Relaxed point defects in Hg5Cd11P32 (P1)

Each is one defect in a periodic cell, named by the atoms that it adds and removes. Nearby atoms may have rearranged, and its site needn't be the most stable one. Unless it was free, the lattice is the bulk crystal's, which may come from another functional.

One Hg vacancy (Cd11Hg4P32, charge +2, atomic moments summing to 1 μB), relaxed in r2SCAN+rVV10:
47
Lattice="-0.0167 -0.002 9.8882 10.3093 -0.0013 0.0006 -0.0014 10.8145 -0.0022" pbc="T T T"
P 2.122 2.531 0.071
P 7.311 2.543 0.133
P 8.261 6.397 1.124
P 8.343 0.925 1.164
P 3.118 0.983 1.2
P 3.124 6.366 1.179
Cd 1.311 9.977 1.39
Cd 1.368 4.529 1.531
Cd 6.546 9.942 1.528
Cd 6.509 4.582 1.554
Hg 9.034 2.086 3.28
Cd 3.936 1.933 3.419
Cd 9.088 7.222 3.355
Hg 3.879 7.299 3.375
P 0.53 9.092 3.657
P 0.573 3.773 3.82
P 5.696 3.798 3.805
P 5.676 9.1 3.765
P 4.676 5.338 4.927
P 9.828 5.293 4.913
P 7.311 8.207 4.948
P 9.925 10.62 4.884
P 4.679 10.692 4.856
P 2.142 2.864 5.049
P 7.276 2.878 5.035
P 2.092 8.264 4.965
P 8.17 9.974 5.794
P 3.111 9.8 6.097
P 3.117 4.432 6.205
P 8.273 4.421 6.195
Cd 1.437 0.88 6.543
Cd 6.385 0.938 6.48
Cd 1.308 6.292 6.49
Cd 6.486 6.267 6.527
Cd 3.916 8.925 8.322
Hg 3.917 3.441 8.364
Hg 9.062 3.448 8.363
P 0.491 1.632 8.732
P 5.703 1.643 8.786
P 0.404 7.148 8.76
P 5.696 7.13 8.793
P 9.758 -0.004 9.689
P 4.708 5.498 9.838
P 7.419 7.997 9.805
P 4.68 0.074 9.862
P 9.869 5.479 9.854
P 2.112 7.89 9.864

One Hg vacancy (Cd11Hg4P32, charge +4), relaxed in r2SCAN+rVV10:
47
Lattice="-0.0167 -0.002 9.8882 10.3093 -0.0013 0.0006 -0.0014 10.8145 -0.0022" pbc="T T T"
P 9.922 5.503 0.026
P 2.174 2.522 0.068
P 7.363 2.55 0.149
P 3.095 6.35 1.146
P 8.221 6.342 1.081
P 8.38 0.905 1.16
P 3.175 0.966 1.184
Cd 1.392 9.953 1.405
Cd 6.572 9.921 1.519
Cd 1.401 4.463 1.578
Cd 6.497 4.529 1.61
Cd 9.067 7.188 3.344
Cd 3.925 1.943 3.435
Hg 8.983 2.066 3.366
Hg 3.872 7.296 3.361
P 0.504 9.067 3.62
P 5.652 9.107 3.732
P 0.557 3.775 3.852
P 5.683 3.812 3.858
P 4.659 10.693 4.839
P 9.805 5.299 4.925
P 4.642 5.36 4.942
P 7.284 8.201 4.903
P 2.068 8.256 4.936
P 9.908 10.605 4.852
P 2.136 2.872 5.07
P 7.252 2.897 5.102
P 8.152 9.959 5.761
P 3.082 9.795 6.065
P 3.089 4.46 6.227
P 8.253 4.466 6.23
Cd 1.42 0.876 6.511
Cd 6.369 0.916 6.478
Cd 1.284 6.333 6.502
Cd 6.46 6.326 6.522
Hg 3.96 3.445 8.34
Hg 9.094 3.441 8.345
Cd 3.935 8.965 8.266
P 0.529 1.65 8.725
P 5.743 1.663 8.792
P 0.259 7.247 8.813
P 5.677 7.168 8.848
P 9.818 0.02 9.718
P 2.123 7.827 9.749
P 7.497 7.972 9.733
P 4.729 0.073 9.842
P 4.73 5.498 9.87

One Hg vacancy (Cd11Hg4P32, charge -2), loosely relaxed in r2SCAN+rVV10:
47
Lattice="-0.0167 -0.002 9.8882 10.3093 -0.0013 0.0006 -0.0014 10.8145 -0.0022" pbc="T T T"
P 2.085 7.945 0.041
P 2.12 2.564 0.059
P 7.264 2.579 0.08
P 8.275 6.479 1.133
P 3.098 1.005 1.193
P 8.279 0.998 1.173
P 3.126 6.399 1.17
Cd 6.539 9.902 1.446
Cd 1.242 9.99 1.411
Cd 1.335 4.587 1.505
Cd 6.534 4.637 1.528
Cd 3.921 1.886 3.44
Hg 9.055 1.899 3.385
Cd 9.065 7.323 3.397
Hg 3.89 7.378 3.354
P 0.545 9.184 3.734
P 5.697 9.169 3.746
P 0.543 3.741 3.766
P 5.716 3.74 3.771
P 4.691 5.303 4.858
P 9.853 5.298 4.876
P 4.725 10.712 4.902
P 9.789 10.676 4.891
P 2.107 2.843 5.03
P 7.277 2.83 5.046
P 2.103 8.264 4.999
P 7.282 8.276 5.004
P 3.128 4.424 6.128
P 8.278 4.417 6.142
P 3.128 9.809 6.132
P 8.404 9.641 6.268
Cd 6.492 6.283 6.446
Cd 6.65 0.696 6.507
Cd 1.29 0.805 6.462
Cd 1.317 6.25 6.529
Hg 3.909 3.457 8.319
Hg 9.071 3.496 8.356
Cd 3.893 8.886 8.378
P 0.502 1.64 8.723
P 5.695 1.638 8.712
P 5.713 7.086 8.715
P 0.443 7.166 8.693
P 9.713 0.05 9.694
P 4.667 0.102 9.835
P 4.697 5.515 9.819
P 9.863 5.543 9.81
P 7.382 8.029 9.791

One Hg vacancy (Cd11Hg4P32, charge +3, atomic moments summing to 0.5 μB), relaxed in r2SCAN+rVV10:
47
Lattice="-0.0167 -0.002 9.8882 10.3093 -0.0013 0.0006 -0.0014 10.8145 -0.0022" pbc="T T T"
P 9.908 5.473 0.028
P 2.172 2.533 0.068
P 7.32 2.54 0.148
P 8.234 6.358 1.088
P 8.367 0.924 1.167
P 3.144 0.968 1.197
P 3.113 6.362 1.153
Cd 1.334 9.967 1.384
Cd 6.574 9.928 1.516
Cd 1.415 4.489 1.572
Cd 6.485 4.548 1.583
Hg 9.003 2.072 3.329
Hg 3.885 7.306 3.346
Cd 3.928 1.938 3.431
Cd 9.066 7.202 3.351
P 0.513 9.078 3.631
P 5.666 9.107 3.742
P 0.562 3.765 3.839
P 5.692 3.813 3.845
P 4.662 10.689 4.845
P 9.819 5.297 4.916
P 4.656 5.361 4.936
P 7.295 8.212 4.925
P 2.077 8.251 4.937
P 9.922 10.61 4.871
P 2.141 2.873 5.065
P 7.265 2.888 5.081
P 8.164 9.972 5.774
P 3.089 9.788 6.075
P 3.106 4.449 6.22
P 8.263 4.457 6.216
Cd 1.431 0.884 6.534
Cd 6.372 0.914 6.475
Cd 1.293 6.308 6.497
Cd 6.468 6.318 6.535
Hg 3.948 3.435 8.344
Cd 3.893 8.941 8.303
Hg 9.075 3.44 8.356
P 0.523 1.66 8.743
P 5.725 1.635 8.778
P 0.32 7.16 8.769
P 5.689 7.184 8.852
P 9.78 0.023 9.685
P 7.517 7.986 9.723
P 4.728 5.505 9.839
P 2.086 7.864 9.832
P 4.702 0.066 9.856

One Hg vacancy (Cd11Hg4P32, charge +1, atomic moments summing to 1.5 μB), relaxed in r2SCAN+rVV10:
47
Lattice="-0.0167 -0.002 9.8882 10.3093 -0.0013 0.0006 -0.0014 10.8145 -0.0022" pbc="T T T"
P 2.12 2.536 0.059
P 7.303 2.553 0.111
P 8.271 6.425 1.138
P 3.119 0.99 1.19
P 8.34 0.95 1.156
P 3.129 6.375 1.18
Cd 1.3 9.983 1.417
Cd 1.357 4.542 1.519
Cd 6.548 9.958 1.517
Cd 6.522 4.591 1.551
Hg 9.043 2.003 3.347
Cd 3.92 1.919 3.432
Hg 3.896 7.334 3.37
Cd 9.068 7.282 3.388
P 0.52 9.146 3.69
P 0.555 3.77 3.795
P 5.695 3.779 3.798
P 5.697 9.126 3.762
P 4.666 5.323 4.909
P 9.818 5.296 4.89
P 4.7 10.702 4.861
P 9.84 10.672 4.867
P 2.115 2.858 5.045
P 7.264 2.855 5.043
P 7.298 8.237 4.993
P 2.095 8.277 4.958
P 3.115 9.811 6.096
P 8.291 9.814 6.084
P 3.105 4.428 6.183
P 8.265 4.417 6.176
Cd 1.346 0.833 6.471
Cd 6.497 0.824 6.478
Cd 1.304 6.304 6.457
Cd 6.484 6.284 6.481
Hg 3.919 3.437 8.341
Hg 9.066 3.446 8.344
Cd 3.916 8.928 8.32
P 0.504 1.626 8.708
P 5.709 1.638 8.749
P 0.429 7.146 8.747
P 5.698 7.12 8.775
P 9.762 0.013 9.696
P 4.682 0.086 9.848
P 4.709 5.497 9.834
P 9.858 5.493 9.839
P 7.404 8.004 9.803
P 2.113 7.906 9.876

One Hg vacancy (Cd11Hg4P32, charge -1, atomic moments summing to 0.5 μB), relaxed in r2SCAN+rVV10:
47
Lattice="-0.0167 -0.002 9.8882 10.3093 -0.0013 0.0006 -0.0014 10.8145 -0.0022" pbc="T T T"
P 2.072 7.944 0.021
P 2.126 2.56 0.053
P 7.264 2.578 0.07
P 3.147 6.403 1.137
P 3.103 1 1.188
P 8.298 1.018 1.168
P 8.282 6.425 1.173
Cd 1.258 9.985 1.416
Cd 1.361 4.573 1.513
Cd 6.513 4.607 1.538
Cd 6.548 9.967 1.47
Hg 3.893 7.359 3.345
Cd 3.912 1.895 3.437
Hg 9.038 1.905 3.407
Cd 9.069 7.316 3.418
P 0.537 9.178 3.724
P 5.704 9.153 3.736
P 0.541 3.737 3.767
P 5.706 3.756 3.79
P 4.677 5.315 4.878
P 9.844 5.292 4.871
P 4.723 10.702 4.876
P 9.8 10.685 4.885
P 2.103 2.844 5.033
P 2.1 8.257 4.981
P 7.295 8.285 5.007
P 7.265 2.838 5.058
P 3.105 4.433 6.139
P 3.125 9.801 6.11
P 8.276 4.423 6.153
P 8.413 9.663 6.258
Cd 6.498 6.307 6.439
Cd 6.633 0.694 6.49
Cd 1.3 0.804 6.457
Cd 1.289 6.268 6.52
Hg 3.904 3.428 8.294
Hg 9.076 3.485 8.351
Cd 3.874 8.909 8.363
P 0.507 1.643 8.719
P 5.699 1.632 8.701
P 5.729 7.121 8.747
P 0.395 7.168 8.704
P 9.726 0.054 9.711
P 4.67 0.1 9.828
P 4.715 5.504 9.794
P 9.859 5.521 9.844
P 7.422 8.002 9.821

One Cd vacancy (Cd10Hg5P32, charge +2, atomic moments summing to 1 μB), relaxed in r2SCAN+rVV10:
47
Lattice="-0.0167 -0.002 9.8882 10.3093 -0.0013 0.0006 -0.0014 10.8145 -0.0022" pbc="T T T"
P 7.297 2.593 0.037
P 4.718 5.575 0.014
P 2.108 2.666 0.096
P 2.144 7.943 0.085
P 7.302 7.985 0.05
P 8.287 0.998 1.12
P 8.306 6.379 1.118
P 3.053 1.066 1.204
P 3.049 6.286 1.157
Cd 1.358 9.981 1.518
Cd 6.49 10.002 1.501
Cd 6.546 4.563 1.564
Cd 3.936 1.901 3.418
Hg 9.021 1.864 3.364
Hg 3.855 7.266 3.408
Cd 9.081 7.265 3.406
P 5.671 9.134 3.723
P 0.517 9.164 3.745
P 0.54 3.682 3.781
P 5.71 3.734 3.79
P 4.675 10.685 4.847
P 4.685 5.285 4.897
P 9.896 5.288 4.858
P 9.824 10.702 4.88
P 7.294 2.832 5.022
P 2.125 2.882 5.007
P 7.244 8.233 4.967
P 2.076 8.264 5.009
P 8.29 4.445 6.103
P 3.13 9.786 6.13
P 8.247 9.792 6.111
P 3.107 4.449 6.167
Cd 6.473 0.818 6.447
Cd 6.492 6.255 6.445
Cd 1.349 0.815 6.464
Cd 1.332 6.272 6.47
Hg 3.946 3.47 8.312
Hg 9.051 3.467 8.253
Hg 9.07 8.862 8.287
Cd 3.9 8.941 8.388
P 5.69 1.659 8.718
P 0.515 7.055 8.724
P 5.694 7.105 8.689
P 0.549 1.736 8.763
P 9.864 0.104 9.796
P 4.641 0.162 9.866
P 9.905 5.475 9.873

One Cd vacancy (Cd10Hg5P32, charge -2), relaxed in r2SCAN+rVV10:
47
Lattice="-0.0167 -0.002 9.8882 10.3093 -0.0013 0.0006 -0.0014 10.8145 -0.0022" pbc="T T T"
P 7.281 7.961 0.048
P 7.268 2.572 0.058
P 9.997 5.452 0.098
P 2.123 7.93 0.062
P 2.016 2.595 0.196
P 3.11 1.001 1.17
P 8.282 1.015 1.178
P 2.968 6.26 1.18
P 8.313 6.401 1.157
Cd 6.498 4.609 1.513
Cd 1.35 9.965 1.489
Cd 6.52 9.987 1.511
Hg 3.851 7.337 3.245
Hg 9.218 2.12 3.272
Cd 3.882 1.918 3.413
Cd 9.071 7.264 3.428
P 0.663 3.92 3.619
P 5.715 3.739 3.767
P 0.542 9.14 3.753
P 5.683 9.139 3.759
P 9.822 10.716 4.811
P 4.676 5.288 4.867
P 9.865 5.282 4.887
P 4.689 10.702 4.868
P 7.324 2.841 4.989
P 2.066 2.869 4.983
P 2.124 8.245 5.008
P 7.253 8.245 5.014
P 3.132 4.376 6.148
P 3.121 9.806 6.13
P 8.281 9.825 6.111
P 8.295 4.391 6.162
Cd 1.314 0.84 6.426
Cd 6.506 0.858 6.447
Cd 1.349 6.219 6.476
Cd 6.483 6.204 6.456
Hg 9.061 8.83 8.297
Hg 3.763 3.481 8.446
Hg 9.127 3.572 8.428
Cd 3.9 8.896 8.378
P 0.549 1.643 8.708
P 5.666 1.671 8.704
P 0.502 7.003 8.737
P 5.677 7.047 8.709
P 4.694 0.101 9.822
P 9.82 0.086 9.802
P 4.642 5.528 9.859

One Cd vacancy (Cd10Hg5P32, charge +1, atomic moments summing to 0.5 μB), relaxed in r2SCAN+rVV10:
47
Lattice="-0.0167 -0.002 9.8882 10.3093 -0.0013 0.0006 -0.0014 10.8145 -0.0022" pbc="T T T"
P 7.287 2.579 0.052
P 2.089 2.666 0.121
P 2.135 7.941 0.095
P 7.296 7.986 0.056
P 8.294 1.007 1.145
P 8.307 6.389 1.128
P 3.062 1.063 1.197
P 3.091 6.324 1.158
Cd 6.53 4.577 1.548
Cd 1.354 9.991 1.517
Cd 6.496 10.002 1.509
Cd 3.925 1.904 3.42
Hg 9.077 1.926 3.365
Hg 3.864 7.28 3.403
Cd 9.08 7.274 3.411
P 0.577 3.757 3.688
P 5.677 9.139 3.74
P 0.519 9.167 3.749
P 5.706 3.734 3.781
P 9.89 5.282 4.838
P 4.682 5.279 4.898
P 4.673 10.684 4.862
P 9.821 10.707 4.873
P 7.286 2.83 5.02
P 2.097 2.873 4.978
P 7.249 8.24 4.987
P 2.075 8.256 5.012
P 8.294 4.427 6.099
P 3.117 9.785 6.135
P 8.265 9.795 6.123
P 3.097 4.421 6.152
Cd 6.498 6.24 6.445
Cd 1.341 0.834 6.451
Cd 6.48 0.818 6.457
Cd 1.323 6.247 6.468
Hg 3.913 3.452 8.32
Hg 9.053 3.473 8.274
Hg 9.08 8.857 8.308
Cd 3.893 8.925 8.389
P 5.683 1.65 8.727
P 0.507 7.016 8.733
P 5.702 7.096 8.682
P 0.553 1.728 8.753
P 9.857 0.112 9.799
P 4.647 0.139 9.865
P 9.892 5.451 9.887
P 4.698 5.557 9.858

One P vacancy (Cd11Hg5P31, charge +3), relaxed in r2SCAN+rVV10:
47
Lattice="-0.0167 -0.002 9.8882 10.3093 -0.0013 0.0006 -0.0014 10.8145 -0.0022" pbc="T T T"
P 2.151 2.563 0.013
P 9.818 5.501 0.013
P 2.149 7.976 0.011
P 7.315 2.556 0.079
P 3.497 6.488 0.873
P 3.138 1.046 1.194
P 8.317 0.955 1.174
P 8.231 6.452 1.222
Cd 1.46 4.604 1.467
Cd 6.556 9.9 1.469
Cd 1.386 10.049 1.549
Cd 6.826 4.441 1.763
Hg 3.915 7.328 3.293
Cd 3.904 1.942 3.424
Hg 9.081 1.936 3.414
Cd 9.013 7.326 3.48
P 0.488 9.146 3.719
P 5.735 9.145 3.742
P 0.555 3.792 3.75
P 5.647 3.791 3.842
P 4.711 10.717 4.793
P 9.821 5.312 4.887
P 4.659 5.369 4.926
P 2.107 8.24 4.903
P 9.832 10.709 4.866
P 2.103 2.876 5.01
P 7.26 2.888 5.036
P 7.222 8.258 5.085
P 3.124 9.805 6.009
P 3.082 4.46 6.149
P 8.244 9.867 6.126
P 8.264 4.443 6.187
Cd 1.342 0.819 6.419
Cd 6.469 0.86 6.434
Cd 1.311 6.314 6.445
Cd 6.44 6.292 6.569
Hg 3.884 3.197 8.094
Hg 9.186 8.815 8.148
Hg 9.074 3.446 8.323
Cd 3.857 9.061 8.259
P 0.533 1.635 8.688
P 5.726 1.604 8.742
P 0.52 7.039 8.771
P 5.114 6.92 9.213
P 9.843 0.058 9.796
P 7.037 7.748 9.795
P 4.694 0.092 9.863

One interstitial Hg atom (Cd11Hg6P32, charge -2), relaxed in r2SCAN+rVV10:
49
Lattice="-0.0167 -0.002 9.8882 10.3093 -0.0013 0.0006 -0.0014 10.8145 -0.0022" pbc="T T T"
P 4.698 0.072 0.018
P 2.066 7.839 0.004
P 7.338 2.501 0.077
P 2.165 2.586 0.07
P 7.336 7.872 0.071
P 8.338 0.948 1.209
P 3.082 1.028 1.219
P 8.379 6.281 1.153
P 3.15 6.372 1.185
Cd 6.489 4.428 1.502
Cd 1.397 4.579 1.544
Cd 1.296 9.929 1.511
Cd 6.558 9.944 1.527
Hg 3.668 8.833 2.6
Hg 5.881 6.841 2.89
Hg 9.045 1.838 3.449
Cd 3.91 1.789 3.487
Cd 9.009 7.319 3.468
P 5.705 3.586 3.818
P 0.513 3.693 3.751
P 0.508 9.146 3.84
P 5.926 9.444 3.986
P 4.634 5.211 4.786
P 9.818 5.25 4.86
P 2.2 8.223 4.933
P 2.063 2.778 5.005
P 9.887 10.705 4.984
P 7.294 2.771 5.08
P 4.736 10.805 5.144
P 7.354 8.359 5.233
P 3.116 4.326 6.103
P 8.264 4.388 6.149
P 3.128 9.72 6.204
Cd 1.405 6.22 6.319
P 8.392 9.863 6.346
Cd 6.402 6.207 6.403
Cd 1.418 0.779 6.521
Cd 6.615 0.84 6.646
Hg 3.913 3.408 8.263
Hg 9.089 3.379 8.285
Hg 9.16 8.678 8.362
Cd 3.919 8.843 8.448
P 0.591 6.879 8.613
P 0.569 1.617 8.741
P 5.702 6.98 8.729
P 5.678 1.619 8.802
P 9.85 0.058 9.803
P 4.652 5.415 9.788
P 9.891 5.37 9.779

One interstitial Hg atom (Cd11Hg6P32, charge -4), loosely relaxed in r2SCAN+rVV10:
49
Lattice="-0.0167 -0.002 9.8882 10.3093 -0.0013 0.0006 -0.0014 10.8145 -0.0022" pbc="T T T"
P 7.244 2.554 -0.001
P 2.061 2.633 0.063
P 7.234 7.934 0.118
P 8.306 1.074 1.137
P 3.017 1.042 1.156
P 8.271 6.328 1.173
P 3.08 6.451 1.161
Cd 6.378 4.446 1.482
Cd 1.091 10.013 1.516
Cd 1.322 4.683 1.562
Cd 6.52 10.126 1.552
Hg 3.519 8.969 2.563
Hg 0.078 1.62 2.757
Hg 5.724 6.924 2.808
Cd 3.784 1.906 3.44
Cd 8.879 7.341 3.498
P 5.659 3.633 3.806
P 0.47 3.991 3.834
P 0.398 9.097 3.886
P 5.787 9.507 3.96
P 4.61 5.282 4.776
P 7.392 2.797 4.868
P 2.157 8.276 4.949
P 9.714 10.722 4.891
P 2.008 2.979 5.005
P 9.737 5.449 5.019
P 4.63 0.098 5.11
P 7.203 8.415 5.207
P 3.103 4.45 6.138
P 8.144 4.4 6.121
P 3.028 9.831 6.186
P 8.274 9.887 6.325
Cd 1.252 0.895 6.368
Cd 1.408 6.325 6.39
Cd 6.35 6.25 6.411
Cd 6.594 1.006 6.496
Hg 3.801 3.399 8.248
Hg 9.02 3.416 8.235
Hg 9.003 8.639 8.301
Cd 3.835 8.92 8.423
P 0.505 6.92 8.641
P 0.496 1.651 8.676
P 5.608 1.68 8.69
P 5.625 7.043 8.728
P 9.696 0.084 9.638
P 4.647 0.137 9.834
P 9.791 5.414 9.792
P 4.556 5.474 9.753
P 1.961 7.913 9.885

One interstitial Hg atom (Cd11Hg6P32, charge +1, atomic moments summing to 0.6 μB), loosely relaxed in r2SCAN+rVV10:
49
Lattice="-0.0167 -0.002 9.8882 10.3093 -0.0013 0.0006 -0.0014 10.8145 -0.0022" pbc="T T T"
P 4.77 5.597 0.029
P 2.128 7.996 0.028
P 7.3 7.991 0.017
P 2.034 2.566 0.084
P 7.347 2.576 0.108
P 3.166 1.049 1.135
P 8.312 6.428 1.12
P 8.321 0.98 1.199
P 3.107 6.452 1.185
Cd 1.302 4.643 1.5
Cd 1.398 10.035 1.462
Cd 6.545 9.971 1.51
Cd 6.589 4.588 1.571
Hg 3.969 7.338 3.341
Cd 9.09 7.313 3.349
Cd 3.898 1.889 3.412
Hg 9.076 1.95 3.365
P 0.48 3.796 3.71
P 0.579 9.128 3.657
P 5.749 9.103 3.727
P 5.688 3.722 3.761
P 4.725 10.653 4.835
P 9.859 10.658 4.775
P 2.037 2.876 4.942
P 4.694 5.305 4.85
P 9.771 5.302 4.852
P 2.123 8.206 4.908
P 7.269 2.822 4.998
P 7.293 8.184 4.974
P 3.025 4.511 6.015
P 8.256 4.385 6.135
P 3.13 9.728 6.061
P 8.368 9.722 6.071
Cd 6.694 0.738 6.413
Cd 1.265 0.767 6.397
Cd 1.233 6.314 6.383
Cd 6.49 6.212 6.453
Hg 3.947 1.755 6.971
Hg 9.059 3.44 8.297
Cd 3.913 8.909 8.331
Hg 9.084 8.862 8.306
Hg 3.49 4.043 8.518
P 5.895 1.512 8.748
P 0.51 1.63 8.672
P 0.551 7.063 8.682
P 5.703 7.089 8.681
P 4.722 0.076 9.835
P 9.84 0.079 9.801
P 9.84 5.498 9.756

One interstitial Hg atom (Cd11Hg6P32, charge -1, atomic moments summing to 0.5 μB), relaxed in r2SCAN+rVV10:
49
Lattice="-0.0167 -0.002 9.8882 10.3093 -0.0013 0.0006 -0.0014 10.8145 -0.0022" pbc="T T T"
P 7.377 2.48 0.048
P 2.16 2.537 0.116
P 7.353 7.863 0.072
P 8.417 6.267 1.127
P 8.344 0.931 1.21
P 3.138 0.977 1.231
P 3.132 6.394 1.154
Cd 6.498 4.364 1.455
Cd 1.381 4.578 1.537
Cd 6.56 9.933 1.516
Cd 1.405 9.91 1.556
Hg 6.123 6.728 2.926
Hg 3.642 8.282 2.894
Hg 9.048 1.888 3.419
Cd 9.073 7.344 3.442
Cd 3.873 1.843 3.478
P 5.675 3.618 3.805
P 0.508 3.732 3.757
P 0.504 9.203 3.845
P 5.775 9.446 3.909
P 4.599 5.224 4.801
P 9.821 5.288 4.873
P 2.04 2.794 5.014
P 7.287 2.811 5.044
P 2.129 8.271 5.019
P 9.832 10.742 4.977
P 4.681 0.029 5.103
P 7.292 8.368 5.145
P 3.114 4.314 6.133
P 8.257 4.411 6.145
P 3.114 9.779 6.226
P 8.31 9.874 6.296
Cd 1.412 6.193 6.362
Cd 6.395 6.225 6.383
Cd 1.365 0.804 6.517
Cd 6.57 0.885 6.589
Hg 3.884 3.395 8.314
Hg 9.125 3.386 8.261
Cd 3.965 8.845 8.415
Hg 9.118 8.771 8.357
P 0.585 6.978 8.6
P 5.729 6.988 8.718
P 0.576 1.594 8.766
P 5.696 1.618 8.792
P 9.937 5.408 9.724
P 4.671 5.444 9.795
P 9.894 0.029 9.854
P 4.705 0.055 9.883
P 2.079 7.899 9.879

One interstitial Cd atom (Cd12Hg5P32, charge -1, atomic moments summing to 0.4 μB), relaxed in r2SCAN+rVV10:
49
Lattice="-0.0167 -0.002 9.8882 10.3093 -0.0013 0.0006 -0.0014 10.8145 -0.0022" pbc="T T T"
P 7.314 7.919 0.01
P 2.114 2.592 0.061
P 8.381 6.315 1.06
P 3.087 6.451 1.107
P 3.104 1.029 1.173
P 8.295 0.971 1.154
Cd 6.462 4.391 1.378
Cd 1.337 4.629 1.48
Cd 1.395 9.963 1.516
Cd 6.506 9.981 1.469
Hg 6.134 6.764 2.824
Cd 3.603 8.065 3.039
Cd 3.821 1.919 3.415
Hg 9 1.954 3.354
Cd 9.043 7.412 3.382
P 5.616 3.701 3.741
P 0.458 3.796 3.705
P 0.463 9.273 3.79
P 5.659 9.456 3.834
P 4.54 5.308 4.752
P 9.767 5.35 4.825
P 9.764 10.801 4.924
P 4.61 0.079 5.026
P 1.991 2.853 4.959
P 7.225 2.876 4.977
P 2.043 8.333 5.02
P 7.223 8.409 5.072
P 3.065 4.372 6.078
P 8.2 4.464 6.088
P 3.061 9.855 6.186
P 8.227 9.928 6.225
Cd 1.35 6.226 6.34
Cd 6.35 6.281 6.336
Cd 1.298 0.863 6.463
Cd 6.492 0.945 6.514
Hg 9.088 3.432 8.194
Hg 3.838 3.459 8.269
Hg 9.065 8.843 8.291
Cd 3.928 8.898 8.359
P 0.538 7.054 8.562
P 0.531 1.643 8.723
P 5.645 1.675 8.729
P 5.683 7.04 8.67
P 4.63 5.496 9.749
P 9.903 5.462 9.659
P 4.665 0.106 9.823
P 9.862 0.07 9.815
P 2.048 7.971 9.845
P 7.322 2.518 9.864

One interstitial P atom (Cd11Hg5P33, charge +3), relaxed in r2SCAN+rVV10:
49
Lattice="-0.0167 -0.002 9.8882 10.3093 -0.0013 0.0006 -0.0014 10.8145 -0.0022" pbc="T T T"
P 7.226 2.581 0.015
P 4.808 5.643 0.019
P 2.094 7.957 0.011
P 7.401 7.984 0.084
P 4.66 10.69 0.078
P 8.229 1.022 1.126
P 3.104 6.425 1.158
P 8.349 6.367 1.153
P 3.132 0.85 1.296
Cd 1.398 4.537 1.433
Cd 6.608 4.566 1.529
Cd 1.247 9.92 1.486
Cd 6.619 9.914 1.601
Hg 3.937 7.42 3.264
Hg 9.001 1.849 3.372
Cd 9.091 7.273 3.386
Cd 3.965 1.828 3.46
P 0.511 3.652 3.649
P 5.711 3.688 3.686
P 0.519 9.123 3.738
P 5.7 9.126 3.802
P 4.756 5.318 4.747
P 9.807 5.213 4.789
P 2.072 2.783 4.908
P 2.121 8.217 4.925
P 4.682 10.655 4.919
P 9.834 10.681 4.856
P 7.222 2.798 5.011
P 7.296 8.227 4.987
P 2.982 4.568 5.691
P 8.286 4.349 6.092
P 3.094 9.729 6.116
P 8.278 9.797 6.131
Cd 1.169 6.327 6.358
Cd 1.331 0.758 6.45
Cd 6.492 0.785 6.475
Cd 6.585 6.234 6.486
Hg 3.85 4.581 7.974
P 3.659 2.057 8.151
Hg 9.085 8.792 8.248
Hg 9.054 3.417 8.27
Cd 3.896 8.803 8.296
P 0.501 1.6 8.7
P 0.532 6.996 8.68
P 5.802 7.15 8.725
P 5.628 1.42 8.835
P 9.775 0.075 9.785
P 9.857 5.413 9.77
P 2.276 2.376 9.879

One interstitial P atom (Cd11Hg5P33, charge +2, atomic moments summing to 0.5 μB), relaxed in r2SCAN+rVV10:
49
Lattice="-0.0167 -0.002 9.8882 10.3093 -0.0013 0.0006 -0.0014 10.8145 -0.0022" pbc="T T T"
P 7.307 2.602 0.099
P 7.225 8.027 0.064
P 2.94 6.166 0.719
P 8.287 6.476 1.129
P 8.293 1.02 1.205
P 3.095 1.059 1.163
Cd 1.127 4.444 1.372
Cd 6.558 4.621 1.528
Cd 1.361 10.013 1.5
Cd 6.506 10.033 1.544
Hg 3.823 6.207 2.996
P 3.705 8.731 3.192
Cd 3.905 1.98 3.355
Hg 9.09 1.987 3.352
Cd 9.053 7.361 3.378
P 0.545 3.81 3.725
P 5.806 3.676 3.773
P 0.539 9.189 3.753
P 5.624 9.451 3.897
P 9.882 5.376 4.838
P 9.81 10.72 4.839
P 2.09 2.869 4.949
P 2.333 8.492 4.938
P 7.382 2.865 5.043
P 4.786 5.183 4.951
P 7.195 8.284 4.966
P 4.712 0.196 5.078
P 3.115 4.391 6.118
P 8.345 4.479 6.131
P 8.26 9.801 6.094
Cd 1.434 6.323 6.35
P 3.165 10.031 6.255
Cd 1.233 0.922 6.418
Cd 6.585 6.294 6.465
Cd 6.672 0.92 6.581
Hg 3.95 3.351 8.218
Hg 9.032 3.443 8.295
Hg 8.997 8.919 8.328
Cd 3.932 8.977 8.411
P 0.484 7.119 8.58
P 5.685 7.121 8.647
P 0.486 1.646 8.686
P 5.734 1.656 8.772
P 4.749 5.464 9.667
P 9.756 5.557 9.698
P 9.818 0.098 9.818
P 2.056 7.973 9.849
P 4.686 0.137 9.884
P 2.11 2.564 9.851

One interstitial P atom (Cd11Hg5P33, charge -2, atomic moments summing to 0.5 μB), relaxed in r2SCAN+rVV10:
49
Lattice="-0.0167 -0.002 9.8882 10.3093 -0.0013 0.0006 -0.0014 10.8145 -0.0022" pbc="T T T"
P 7.314 2.632 0.03
P 2.183 2.596 0.108
P 2.115 7.936 0.209
P 8.338 1.017 1.022
P 8.315 6.419 1.122
P 3.164 1.006 1.199
Cd 6.587 9.885 1.242
P 3.171 6.413 1.291
Cd 1.385 4.625 1.535
Cd 6.469 4.619 1.512
Cd 1.309 10.038 1.549
Hg 5.373 7.246 2.649
Hg 9.053 1.991 3.229
Cd 8.844 7.432 3.438
P 6.352 0.073 3.508
Cd 4.146 1.691 3.512
P 0.518 3.774 3.732
P 5.708 3.765 3.786
P 0.442 9.166 3.767
P 5.336 9.253 4.407
P 4.621 5.342 4.782
P 9.803 5.348 4.831
P 9.752 10.758 4.82
P 2.117 2.823 4.916
P 2.126 8.234 4.876
P 7.331 2.892 4.988
P 7.191 8.345 5.257
P 4.278 10.737 5.595
P 3.097 4.388 6.072
P 8.287 4.46 6.124
P 8.297 9.927 6.235
Cd 1.37 6.286 6.338
Cd 1.163 0.954 6.404
Cd 6.414 6.182 6.422
Cd 6.532 0.947 6.482
P 2.599 9.644 6.458
Hg 3.862 3.462 8.247
Hg 9.248 8.799 8.219
Hg 9.09 3.538 8.297
Cd 3.855 8.842 8.482
P 5.693 1.734 8.719
P 0.591 1.772 8.699
P 0.655 7.035 8.704
P 5.636 7.001 8.668
P 4.677 0.141 9.749
P 9.917 0.155 9.712
P 4.598 5.469 9.777
P 9.889 5.514 9.805
P 7.333 7.91 9.765
